Crystal record: Cu4B4TeSSe6 (P1)

Cu4B4TeSSe6 was modelled from Ag2B2SSe3 (C2; itself a constructed crystal) by rearranging the S and Se atoms into a pattern of space group P1, then replacing 50% of the S by Te in an ordered pattern, then replacing Ag by Cu.

The geometry is from HSE06 (VASP, 520 eV cutoff). Values from r2SCAN (VASP) and the machine-learned potential PET-OMAD-S follow a separate relaxation.

Computing times, on virtual CPUs of a shared Intel Xeon server
Method | k-points | One run
HSE06 (VASP) | 3×3×2 | 16 min on 16 CPUs
r2SCAN (VASP) | 5×5×3 | 5.7 min on 12 CPUs
PET-OMAD-S | n/a | under 1 s on 1 CPU
One run is the wall time to compute the 16-atom cell from scratch, at fixed geometry with those k-points, plus any analysis of its bands, orbitals and charges, which differs between methods. Semilocal runs correct the energies, forces and stresses of HSE06 (VASP) for a coarse k-mesh, and a single run's time leaves them out.

Spin-orbit coupling is left out of the properties listed below, though the crystal holds Te. The formation energy's elemental references include the S8 molecule. The HSE06 k-mesh is coarse, which can put its gap about 0.05 eV off.

Triclinic, P1 (No. 1), with a = 5.284 Å, b = 6.061 Å, c = 9.825 Å, α = 82.1°, β = 74.7°, γ = 64.6°
B (0.393, 0.073, 0.198), (0.389, 0.563, 0.682), (0.631, 0.433, 0.310), (0.645, 0.940, 0.800)
Se (0.716, 0.743, 0.250), (0.711, 0.258, 0.748), (0.315, 0.497, 0.498), (0.515, 0.852, 0.643), (0.010, 0.152, 0.351), (0.012, 0.653, 0.841)
Te (0.295, 0.005, 0.000)
S (0.507, 0.342, 0.165)
Cu (0.892, 0.808, 0.435), (0.830, 0.340, 0.950), (0.151, 0.650, 0.065), (0.130, 0.190, 0.563)

Property | HSE06 | r2SCAN | PET-OMAD-S
Band gap (eV) | 2.24 | 1.57 | n/a
Formation energy (eV/atom) | −0.221 | −0.172 | −0.126
Volume per atom (Å³) | 17.13 | 17.08 | 16.69
Bulk modulus (GPa) | n/a | n/a | 95
Harmonic-mean electron mass (m_e) | n/a | 0.400 | n/a

In HSE06 the gap is direct; the valence edge is mainly Se p and Cu d.

At 0 K, PET-OMAD-S finds no imaginary vibration in a supercell of 64 atoms.